Relaxed structures: P-421c Pd4Se(110) on P-3m1 BaMg2As2(10-11)

2 cells of Pd4Se(110) on 2 of BaMg2As2(10-11), with [1-1-1] along [2-1-1-3]; the film is strained by −3.7% and −5.0% in the plane and +5.5% along its normal. The learned potential PET-MAD placed the film on the substrate, for up to three pairs of terminations. DFT then relaxed up to 6 Å on each side of the interface, with the rest of the substrate held and the rest of the film rigid, and the same atoms of each slab alone.

The interface (28 As, 14 Ba, 28 Mg, 64 Pd and 16 Se atoms), relaxed in r2SCAN+rVV10:
150
Lattice="2.234 8.6433 0 -8.9361 0 0 0 0 51.2" pbc="T T F"
Mg -4.47 3.123 6.56
Mg -0.002 3.123 6.56
As -6.703 4.406 6.952
As -2.235 4.406 6.952
Ba -4.47 6.921 7.083
Ba -0.002 6.921 7.083
As -4.47 0.687 7.422
As -0.002 0.687 7.422
Mg -6.703 1.92 8.274
Mg -2.235 1.92 8.274
Mg -6.703 4.846 9.621
Mg -2.235 4.846 9.621
As -4.47 6.15 10.385
As -0.002 6.15 10.385
Ba -6.704 8.617 10.652
Ba -2.236 8.617 10.652
As -6.703 2.455 10.885
As -2.235 2.455 10.885
Mg -4.468 3.744 11.638
Mg 0 3.744 11.638
Mg -4.468 6.596 13.096
Mg 0 6.596 13.096
As -6.702 7.887 13.892
As -2.234 7.887 13.892
Ba -6.702 1.714 14.097
Ba -2.234 1.714 14.097
As -4.468 4.185 14.302
As 0 4.185 14.302
Mg -6.702 5.476 15.098
Mg -2.234 5.476 15.098
Mg -6.702 8.328 16.556
Mg -2.234 8.328 16.556
As -6.702 0.976 17.352
As -2.234 0.976 17.352
Ba -4.468 3.446 17.557
Ba 0 3.446 17.557
As -6.702 5.917 17.762
As -2.234 5.917 17.762
Mg -4.468 7.209 18.558
Mg 0 7.209 18.558
Mg -6.702 1.417 20.016
Mg -2.234 1.417 20.016
As -4.468 2.708 20.812
As 0 2.708 20.812
Ba -6.702 5.179 21.017
Ba -2.234 5.179 21.017
As -4.468 7.649 21.222
As 0 7.649 21.222
Mg -4.468 0.297 22.018
Mg 0 0.297 22.018
Mg -4.468 3.149 23.476
Mg 0 3.149 23.476
As -6.705 4.433 24.198
As -2.227 4.413 24.27
Ba -4.456 6.929 24.439
Ba -0.01 6.935 24.469
As -4.47 0.728 24.715
As 0.005 0.741 24.705
Mg -6.677 2.021 25.437
Mg -2.25 1.985 25.434
Mg -6.769 4.885 26.801
Mg -2.189 4.932 26.894
As -4.49 6.203 27.503
As 0.024 6.2 27.587
Ba -6.654 8.602 28.014
As -6.714 2.475 28.107
As -2.31 2.419 28.151
Ba -2.309 8.489 28.379
Mg -4.574 3.841 28.507
Mg 0.105 3.718 28.902
Pd -2.287 4.453 29.733
Pd 0.402 6.139 29.99
Pd -4.548 6.222 29.975
Pd -1.289 1.864 30.313
Pd -6.509 3.917 30.398
Pd -3.989 2.325 30.491
Pd -6.666 7.963 30.868
Pd -0.672 8.47 31.064
Pd -5.526 0.045 31.805
Pd -0.118 4.12 31.76
Pd -7.9 1.568 31.878
Pd -2.41 5.963 31.906
Se -5.692 2.427 32.229
Se -4.685 6.761 32.335
Se -0.177 6.51 32.45
Pd -6.845 5.721 32.485
Se -1.219 2.205 32.689
Pd -4.49 4.35 32.947
Pd -3.486 1.696 33.187
Pd 1.098 8.471 33.241
Pd -7.159 3.453 33.951
Pd -1.977 4.107 34.015
Pd -1.658 7.773 34.031
Pd -5.28 8.391 34.025
Pd -5.571 1.315 34.835
Pd 0.105 5.608 34.759
Pd -3.656 6.221 34.79
Pd -0.232 1.947 34.879
Pd -2.806 2.111 35.807
Pd -5.099 3.789 35.8
Pd -6.157 6.433 35.807
Pd 0.486 8.111 35.8
Se -8.48 0.145 36.388
Se -4.011 0.146 36.386
Se -7.362 4.468 36.386
Se -2.895 4.467 36.388
Pd -7.273 2.111 36.966
Pd -0.631 3.791 36.973
Pd -1.688 6.433 36.966
Pd -3.982 8.113 36.973
Pd -1.073 1.29 37.956
Pd -4.753 1.912 37.954
Pd -4.424 5.612 37.956
Pd 0.833 6.234 37.954
Pd -2.747 3.451 38.734
Pd -6.428 4.071 38.739
Pd -6.098 7.772 38.734
Pd -0.843 8.393 38.739
Pd -7.927 1.661 39.658
Pd -0.041 4.303 39.661
Pd -2.342 5.982 39.658
Pd -3.392 8.625 39.661
Se -5.738 2.319 40.362
Se -1.229 2.352 40.366
Se -0.153 6.641 40.362
Se -4.58 6.673 40.366
Pd -3.41 1.594 40.884
Pd -4.455 4.239 40.88
Pd -6.761 5.915 40.884
Pd 1.13 8.561 40.88
Pd -7.37 3.437 41.829
Pd -1.905 4.215 41.829
Pd -1.785 7.758 41.829
Pd -5.256 8.537 41.829
Pd -5.461 1.46 42.691
Pd -0.467 1.871 42.692
Pd 0.124 5.782 42.691
Pd -3.818 6.193 42.692
Pd -3.12 2.573 43.587
Pd -5.478 4.205 43.589
Pd -6.472 6.894 43.587
Pd 0.107 8.527 43.589
Pd -7.406 2.436 44.481
Pd -0.927 3.998 44.483
Pd -1.821 6.758 44.481
Pd -4.278 8.32 44.483
Se 0.077 0.451 44.688
Se -4.223 0.58 44.685
Se -3.274 4.772 44.688
Se -7.574 4.902 44.685

The strained slab of P-421c Pd4Se(110) alone (64 Pd and 16 Se atoms), relaxed in r2SCAN+rVV10:
80
Lattice="2.234 8.6433 0 -8.9361 0 0 0 0 28" pbc="T T F"
Pd -1.674 1.582 6.739
Pd -0.655 5.961 6.758
Pd -4.519 5.337 6.88
Pd -7.071 4.977 7.022
Pd -4.301 2.371 7.157
Pd 1.501 7.688 7.19
Pd -2.333 4.06 7.601
Pd -1.132 8.464 7.699
Se -5.169 7.408 8.03
Se -6.372 2.969 8.189
Pd -8.244 1.381 8.331
Pd -5.751 0.484 8.665
Pd -2.874 6.412 8.706
Pd 0.085 4.138 8.799
Se -1.461 2.262 9.038
Se -0.378 6.555 9.081
Pd -4.654 4.293 9.454
Pd -6.691 6.073 9.584
Pd -3.642 1.77 9.791
Pd 0.966 8.549 9.752
Pd -7.057 3.376 10.57
Pd -2.106 4.144 10.563
Pd -5.324 8.298 10.573
Pd -1.749 7.822 10.701
Pd -0.302 1.978 11.348
Pd -5.661 1.286 11.442
Pd 0.051 5.595 11.375
Pd -3.749 6.183 11.358
Pd -2.829 2.113 12.38
Pd -5.122 3.791 12.373
Pd -6.18 6.435 12.38
Pd 0.463 8.113 12.373
Se -8.503 0.147 12.96
Se -4.034 0.148 12.959
Se -7.385 4.47 12.959
Se -2.918 4.469 12.96
Pd -7.296 2.113 13.539
Pd -0.654 3.793 13.546
Pd -1.711 6.435 13.539
Pd -4.005 8.115 13.546
Pd -1.096 1.292 14.528
Pd -4.776 1.914 14.526
Pd -4.447 5.614 14.528
Pd 0.809 6.236 14.526
Pd -2.77 3.453 15.307
Pd -6.452 4.073 15.312
Pd -6.121 7.774 15.307
Pd -0.867 8.395 15.312
Pd -7.951 1.663 16.231
Pd -0.064 4.306 16.234
Pd -2.365 5.984 16.231
Pd -3.415 8.627 16.234
Se -5.761 2.321 16.934
Se -1.252 2.354 16.939
Se -0.176 6.643 16.934
Se -4.603 6.675 16.939
Pd -3.433 1.596 17.457
Pd -4.478 4.241 17.453
Pd -6.784 5.918 17.457
Pd 1.107 8.563 17.453
Pd -7.394 3.439 18.402
Pd -1.929 4.217 18.402
Pd -1.808 7.761 18.402
Pd -5.28 8.539 18.402
Pd -5.484 1.462 19.263
Pd -0.49 1.873 19.265
Pd 0.101 5.784 19.263
Pd -3.841 6.195 19.265
Pd -3.144 2.575 20.16
Pd -5.501 4.207 20.161
Pd -6.495 6.896 20.16
Pd 0.084 8.529 20.161
Pd -7.429 2.438 21.054
Pd -0.95 4 21.055
Pd -1.844 6.76 21.054
Pd -4.301 8.322 21.055
Se 0.053 0.453 21.261
Se -4.246 0.583 21.257
Se -3.298 4.774 21.261
Se -7.597 4.904 21.257

The interface (28 As, 14 Ba, 28 Mg, 64 Pd and 16 Se atoms), relaxed in r2SCAN+rVV10:
150
Lattice="2.234 8.6433 0 -8.9361 0 0 0 0 51.2" pbc="T T F"
Mg -4.47 3.123 6.512
Mg -0.002 3.123 6.512
As -6.703 4.406 6.904
As -2.235 4.406 6.904
Ba -4.47 6.921 7.035
Ba -0.002 6.921 7.035
As -4.47 0.687 7.373
As -0.002 0.687 7.373
Mg -6.703 1.92 8.226
Mg -2.235 1.92 8.226
Mg -6.703 4.846 9.572
Mg -2.235 4.846 9.572
As -4.47 6.15 10.336
As -0.002 6.15 10.336
Ba -6.704 8.617 10.604
Ba -2.236 8.617 10.604
As -6.703 2.455 10.837
As -2.235 2.455 10.837
Mg -4.468 3.744 11.59
Mg 0 3.744 11.59
Mg -4.468 6.596 13.047
Mg 0 6.596 13.047
As -6.702 7.887 13.843
As -2.234 7.887 13.843
Ba -6.702 1.714 14.049
Ba -2.234 1.714 14.049
As -4.468 4.185 14.254
As 0 4.185 14.254
Mg -6.702 5.476 15.05
Mg -2.234 5.476 15.05
Mg -6.702 8.328 16.507
Mg -2.234 8.328 16.507
As -6.702 0.976 17.303
As -2.234 0.976 17.303
Ba -4.468 3.446 17.509
Ba 0 3.446 17.509
As -6.702 5.917 17.714
As -2.234 5.917 17.714
Mg -4.468 7.209 18.51
Mg 0 7.209 18.51
Mg -6.702 1.417 19.967
Mg -2.234 1.417 19.967
As -4.468 2.708 20.763
As 0 2.708 20.763
Ba -6.702 5.179 20.969
Ba -2.234 5.179 20.969
As -4.468 7.649 21.174
As 0 7.649 21.174
Mg -4.468 0.297 21.97
Mg 0 0.297 21.97
Mg -4.468 3.149 23.427
Mg 0 3.149 23.427
As -2.245 4.437 24.233
As -6.688 4.452 24.184
Ba 0.001 6.92 24.412
Ba -4.466 6.919 24.479
As -4.465 0.708 24.623
As 0.004 0.715 24.62
Mg -6.697 1.987 25.268
Mg -2.233 1.977 25.349
Mg -6.659 4.921 26.828
Mg -2.255 4.923 26.902
As 0.024 6.214 27.534
As -6.666 2.468 27.818
As -2.124 2.504 27.932
As -4.485 6.171 27.9
Ba -4.493 0.025 28.038
Ba 0.013 0.049 28.073
Mg -4.436 3.653 28.831
Mg 0.088 3.801 28.812
Pd -6.475 5.519 29.681
Pd -0.158 6.54 29.931
Pd -2.71 1.923 30.214
Pd -6.623 2.584 30.212
Pd -3.857 5.897 30.519
Pd -1.393 4.395 31.078
Se -2.166 7.683 31.121
Se -6.721 7.616 31.16
Pd -4.475 8.615 31.218
Pd -0.225 1.431 31.251
Se -3.627 3.673 31.73
Se 0.769 3.577 31.829
Pd -0.086 8.474 32.126
Pd -4.648 1.492 32.185
Pd -5.84 4.271 32.319
Pd 0.919 5.944 32.407
Pd -2.073 2.404 33.146
Pd -1.718 6.302 33.079
Pd -5.416 6.834 33.16
Pd -7.224 1.834 33.253
Pd -0.351 0.319 33.98
Pd -3.636 4.688 33.989
Pd -3.375 8.321 33.968
Pd -0.132 4.011 34.06
Pd -0.856 8.2 34.903
Pd -4.154 2.187 34.967
Pd -6.478 3.846 35.018
Pd 1.435 6.509 35.038
Se -1.877 1.494 35.542
Se -5.235 5.816 35.523
Se -6.337 1.458 35.552
Se -0.795 5.859 35.557
Pd 0.31 2.172 36.144
Pd -3.041 6.494 36.144
Pd -1.987 3.856 36.15
Pd -5.338 8.177 36.15
Pd -4.838 0.339 37.131
Pd -4.521 4.053 37.133
Pd 0.747 4.66 37.131
Pd 1.064 8.375 37.133
Pd -2.845 1.894 37.912
Pd -6.515 2.499 37.916
Pd -6.196 6.215 37.912
Pd -0.93 6.821 37.916
Pd -6.951 0.011 38.903
Pd -0.313 1.695 38.896
Pd -1.366 4.333 38.903
Pd -3.664 6.017 38.896
Se -3.572 3.658 39.482
Se 0.895 3.658 39.484
Se -2.456 7.979 39.484
Se 2.013 7.98 39.482
Pd -2.495 0.052 40.147
Pd -5.846 4.373 40.147
Pd -4.811 1.714 40.156
Pd 0.774 6.036 40.156
Pd -7.541 1.694 40.978
Pd -1.792 2.672 40.978
Pd -1.956 6.016 40.978
Pd -5.144 6.994 40.978
Pd -0.45 0.025 42.039
Pd 0.272 4.055 42.04
Pd -3.801 4.346 42.039
Pd -3.079 8.377 42.04
Pd -3.186 1.264 42.592
Pd -5.831 2.691 42.593
Pd -6.537 5.586 42.592
Pd -0.246 7.013 42.593
Pd -8.162 1.805 43.787
Pd -1.75 3.294 43.788
Pd -2.577 6.127 43.787
Pd -5.101 7.616 43.788
Se -1.422 0.845 44.254
Se -5.88 0.874 44.25
Se -4.773 5.166 44.254
Se -0.295 5.196 44.25
Pd -4.25 2.793 44.726
Pd -7.055 4.101 44.726
Pd 1.335 7.115 44.726
Pd -1.47 8.422 44.726

The strained slab of P-421c Pd4Se(110) alone (64 Pd and 16 Se atoms), relaxed in r2SCAN+rVV10:
80
Lattice="2.234 8.6433 0 -8.9361 0 0 0 0 28" pbc="T T F"
Se -2.466 8.406 6.427
Se -3.574 3.781 6.618
Pd -5.616 2.032 6.674
Pd -2.803 1.437 6.885
Se -7.924 3.226 6.902
Pd -5.795 4.74 7.117
Pd -1.012 6.628 7.106
Se -6.609 7.223 7.263
Pd -0.194 1.231 7.6
Pd -4.521 8.378 7.849
Pd -1.449 3.814 7.864
Pd -3.444 5.853 7.998
Pd 0.882 5.141 8.476
Pd -4.18 0.205 8.785
Pd 0.631 7.868 8.842
Pd -4.282 3.009 8.851
Pd -7.004 2.462 9.085
Pd -5.734 6.279 9.45
Pd -2.006 1.79 9.698
Pd -1.388 6.137 9.722
Pd -8.548 0.396 10.179
Pd -0.229 3.69 10.444
Pd -3.673 7.826 10.402
Pd -3.575 4.774 10.589
Se -6.554 1.413 11.335
Pd 1.341 6.752 11.334
Pd -6.58 3.943 11.374
Pd -1.041 8.269 11.368
Pd -4.287 2.216 11.543
Se -5.302 5.832 12.029
Se -1.941 1.486 12.093
Se -0.738 5.809 12.053
Pd 0.312 2.179 12.627
Pd -1.985 3.862 12.633
Pd -3.039 6.5 12.627
Pd -5.336 8.184 12.633
Pd -4.836 0.345 13.614
Pd -4.519 4.06 13.616
Pd 0.749 4.667 13.614
Pd 1.066 8.381 13.616
Pd -2.844 1.9 14.395
Pd -6.514 2.506 14.4
Pd -6.195 6.222 14.395
Pd -0.929 6.827 14.4
Pd -6.949 0.017 15.386
Pd -0.311 1.702 15.379
Pd -1.364 4.339 15.386
Pd -3.662 6.023 15.379
Se -3.57 3.665 15.965
Se 0.897 3.664 15.967
Se -2.454 7.986 15.967
Se 2.015 7.986 15.965
Pd -2.493 0.058 16.63
Pd -4.809 1.721 16.639
Pd -5.844 4.38 16.63
Pd 0.776 6.042 16.639
Pd -7.54 1.7 17.461
Pd -1.791 2.678 17.461
Pd -1.955 6.022 17.461
Pd -5.142 7 17.461
Pd -0.448 0.031 18.522
Pd 0.273 4.061 18.523
Pd -3.799 4.352 18.522
Pd -3.078 8.383 18.523
Pd -3.185 1.271 19.075
Pd -5.829 2.697 19.076
Pd -6.536 5.592 19.075
Pd -0.244 7.019 19.076
Pd -8.16 1.811 20.27
Pd -1.748 3.301 20.271
Pd -2.575 6.133 20.27
Pd -5.099 7.622 20.271
Se -5.878 0.88 20.733
Se -1.42 0.851 20.737
Se -4.772 5.173 20.737
Se -0.293 5.202 20.733
Pd -4.249 2.799 21.209
Pd -7.053 4.107 21.209
Pd 1.336 7.121 21.209
Pd -1.468 8.429 21.209

The interface (28 As, 14 Ba, 28 Mg, 64 Pd and 16 Se atoms), relaxed in r2SCAN+rVV10:
150
Lattice="2.234 8.6433 0 -8.9361 0 0 0 0 51.84" pbc="T T F"
Mg -4.47 3.123 6.665
Mg -0.002 3.123 6.665
As -6.703 4.406 7.058
As -2.235 4.406 7.058
Ba -4.47 6.921 7.189
Ba -0.002 6.921 7.189
As -4.47 0.687 7.527
As -0.002 0.687 7.527
Mg -6.703 1.92 8.38
Mg -2.235 1.92 8.38
Mg -6.703 4.846 9.726
Mg -2.235 4.846 9.726
As -4.47 6.15 10.49
As -0.002 6.15 10.49
Ba -6.704 8.617 10.757
Ba -2.236 8.617 10.757
As -6.703 2.455 10.991
As -2.235 2.455 10.991
Mg -4.468 3.744 11.744
Mg 0 3.744 11.744
Mg -4.468 6.596 13.201
Mg 0 6.596 13.201
As -6.702 7.887 13.997
As -2.234 7.887 13.997
Ba -6.702 1.714 14.202
Ba -2.234 1.714 14.202
As -4.468 4.185 14.408
As 0 4.185 14.408
Mg -6.702 5.476 15.204
Mg -2.234 5.476 15.204
Mg -6.702 8.328 16.661
Mg -2.234 8.328 16.661
As -6.702 0.976 17.457
As -2.234 0.976 17.457
Ba -4.468 3.446 17.662
Ba 0 3.446 17.662
As -6.702 5.917 17.868
As -2.234 5.917 17.868
Mg -4.468 7.209 18.664
Mg 0 7.209 18.664
Mg -6.702 1.417 20.121
Mg -2.234 1.417 20.121
As -4.468 2.708 20.917
As 0 2.708 20.917
Ba -6.702 5.179 21.122
Ba -2.234 5.179 21.122
As -4.468 7.649 21.328
As 0 7.649 21.328
Mg -4.468 0.297 22.124
Mg 0 0.297 22.124
Mg -4.468 3.149 23.581
Mg 0 3.149 23.581
As -6.688 4.424 24.341
As -2.232 4.416 24.343
Ba 0.005 6.939 24.538
Ba -4.442 6.942 24.577
As -4.449 0.732 24.823
As 0.014 0.721 24.8
Mg -6.695 1.978 25.522
Mg -2.204 1.981 25.55
Mg -6.612 4.946 26.938
Mg -2.245 4.927 26.953
As 0.034 6.217 27.598
As -4.407 6.24 27.713
As -6.603 2.526 28.14
As -2.251 2.519 28.195
Ba -6.675 8.611 28.27
Ba -4.45 0.027 28.417
Mg 0.072 3.805 28.678
Mg -4.459 3.802 29.053
Pd 0.147 6.308 30.029
Pd -4.047 6.303 30.17
Pd -1.161 2.36 30.451
Pd -7.254 2.195 30.584
Se -7.55 4.526 31.203
Se -2.514 4.575 31.169
Se -4.884 8.447 31.206
Se -0.919 8.021 31.426
Pd 1.468 8.417 31.482
Pd -4.72 3.738 31.792
Pd -6.101 6.173 32.057
Pd -2.978 1.664 32.162
Pd -5.631 1.297 32.788
Pd 0.042 5.857 32.806
Pd 0.002 1.941 32.873
Pd -3.491 6.179 32.86
Pd -7.057 3.656 33.433
Pd -1.887 3.96 33.471
Pd -5.32 8.279 33.636
Pd -1.687 7.899 33.703
Pd 1.064 8.634 34.485
Pd -4.394 4.286 34.636
Pd -3.484 1.665 34.807
Pd -6.766 5.961 34.763
Se -5.756 2.363 35.09
Se -1.213 2.313 35.16
Se -4.524 6.628 35.248
Se -0.079 6.653 35.215
Pd 0.029 4.267 35.72
Pd -7.904 1.625 35.751
Pd -2.27 5.929 35.763
Pd -3.366 8.629 35.819
Pd -2.719 3.447 36.779
Pd -6.398 4.07 36.777
Pd -6.069 7.769 36.779
Pd -0.813 8.391 36.777
Pd -1.042 1.287 37.557
Pd -4.723 1.907 37.562
Pd -4.393 5.608 37.557
Pd 0.862 6.229 37.562
Pd -7.244 2.108 38.548
Pd -0.601 3.786 38.541
Pd -1.659 6.429 38.548
Pd -3.952 8.107 38.541
Se -8.449 0.143 39.127
Se -3.982 0.142 39.129
Se -7.333 4.464 39.129
Se -2.864 4.464 39.127
Pd -2.775 2.108 39.708
Pd -5.069 3.788 39.714
Pd -6.127 6.43 39.708
Pd 0.516 8.109 39.714
Pd -5.508 1.29 40.7
Pd -0.249 1.909 40.701
Pd 0.077 5.612 40.7
Pd -3.6 6.23 40.701
Pd -7.171 3.453 41.459
Pd -1.928 4.056 41.46
Pd -1.586 7.775 41.459
Pd -5.279 8.377 41.46
Pd -3.403 1.632 42.445
Pd -4.451 4.272 42.447
Pd -6.754 5.954 42.445
Pd 1.134 8.594 42.447
Se -5.662 2.325 43.08
Se -1.211 2.306 43.082
Se -4.562 6.628 43.082
Se -0.077 6.647 43.08
Pd -7.881 1.66 43.598
Pd -0.017 4.289 43.591
Pd -2.296 5.982 43.598
Pd -3.368 8.611 43.591
Pd -2.623 3.527 44.593
Pd -6.498 4.006 44.583
Pd -5.974 7.849 44.593
Pd -0.913 8.328 44.583
Pd -1.109 1.165 45.214
Pd -4.595 1.954 45.214
Pd -4.46 5.487 45.214
Pd 0.989 6.275 45.214

The strained slab of P-421c Pd4Se(110) alone (64 Pd and 16 Se atoms), relaxed in r2SCAN+rVV10:
80
Lattice="2.234 8.6433 0 -8.9361 0 0 0 0 28" pbc="T T F"
Se -8.632 0.256 6.805
Se -4.015 0.372 6.805
Se -3.047 4.578 6.805
Se -7.365 4.694 6.809
Pd -7.193 2.248 7.055
Pd -0.72 3.802 7.054
Pd -1.609 6.571 7.055
Pd -4.071 8.123 7.054
Pd -2.909 2.342 7.89
Pd -5.232 4.003 7.894
Pd -6.261 6.665 7.893
Pd 0.352 8.325 7.89
Pd -5.277 1.294 8.795
Pd -0.274 1.711 8.793
Pd 0.306 5.617 8.796
Pd -3.623 6.033 8.795
Pd -7.235 3.349 9.646
Pd -1.777 4.117 9.647
Pd -1.648 7.671 9.647
Pd -5.128 8.442 9.645
Pd -3.262 1.488 10.62
Pd -4.312 4.131 10.625
Pd -6.613 5.807 10.621
Pd 1.272 8.45 10.622
Se -5.59 2.201 11.119
Se -1.071 2.235 11.12
Se -0.004 6.521 11.123
Se -4.423 6.56 11.118
Pd -7.771 1.532 11.834
Pd 0.12 4.182 11.83
Pd -2.187 5.853 11.833
Pd -3.23 8.505 11.83
Pd -2.6 3.336 12.76
Pd -6.279 3.958 12.758
Pd -5.951 7.657 12.76
Pd -0.694 8.28 12.758
Pd -0.923 1.175 13.539
Pd -4.605 1.796 13.543
Pd -4.274 5.497 13.539
Pd 0.98 6.117 13.543
Pd -7.125 1.996 14.53
Pd -0.482 3.674 14.522
Pd -1.54 6.318 14.53
Pd -3.833 7.996 14.522
Se -8.331 0.031 15.109
Se -3.863 0.03 15.11
Se -7.214 4.352 15.11
Se -2.745 4.353 15.109
Pd -2.657 1.996 15.689
Pd -4.95 3.676 15.695
Pd -6.008 6.318 15.689
Pd 0.635 7.997 15.695
Pd -5.389 1.178 16.682
Pd -0.13 1.797 16.682
Pd 0.196 5.5 16.682
Pd -3.481 6.118 16.682
Pd -7.052 3.341 17.44
Pd -1.809 3.944 17.441
Pd -1.467 7.663 17.44
Pd -5.16 8.266 17.441
Pd -3.285 1.52 18.427
Pd -4.333 4.161 18.428
Pd -6.636 5.842 18.427
Pd 1.252 8.482 18.428
Se -5.543 2.213 19.061
Se -1.093 2.194 19.063
Se -4.444 6.516 19.063
Se 0.042 6.535 19.061
Pd -7.762 1.548 19.579
Pd 0.102 4.178 19.573
Pd -2.177 5.87 19.579
Pd -3.249 8.499 19.573
Pd -2.505 3.416 20.574
Pd -6.38 3.895 20.564
Pd -5.856 7.737 20.574
Pd -0.795 8.216 20.564
Pd -0.991 1.053 21.195
Pd -4.477 1.842 21.195
Pd -4.342 5.375 21.195
Pd 1.108 6.164 21.195
